Relaxed structures: AlSb/InAs on AlSb(001)

Each layer is strained to the substrate's lattice, and an alloy is one quasirandom cell.

A superlattice of the two layers (Al6As6In6Sb6), relaxed in r2SCAN:
24
Lattice="4.3593 0 0 0 4.3593 0 0 0 36.4734" pbc="T T T"
Al 0 0 0.783
Sb 2.18 0 2.315
Al 2.18 2.18 3.85
Sb 0 2.18 5.391
Al 0 0 6.93
Sb 2.18 0 8.47
Al 2.18 2.18 10.01
Sb 0 2.18 11.549
Al 0 0 13.089
Sb 2.18 0 14.629
Al 2.18 2.18 16.171
Sb 0 2.18 17.69
In 0 0 19.431
As 2.18 0 20.935
In 2.18 2.18 22.441
As 0 2.18 23.942
In 0 0 25.445
As 2.18 0 26.947
In 2.18 2.18 28.449
As 0 2.18 29.951
In 0 0 31.453
As 2.18 0 32.956
In 2.18 2.18 34.456
As 0 2.18 35.981
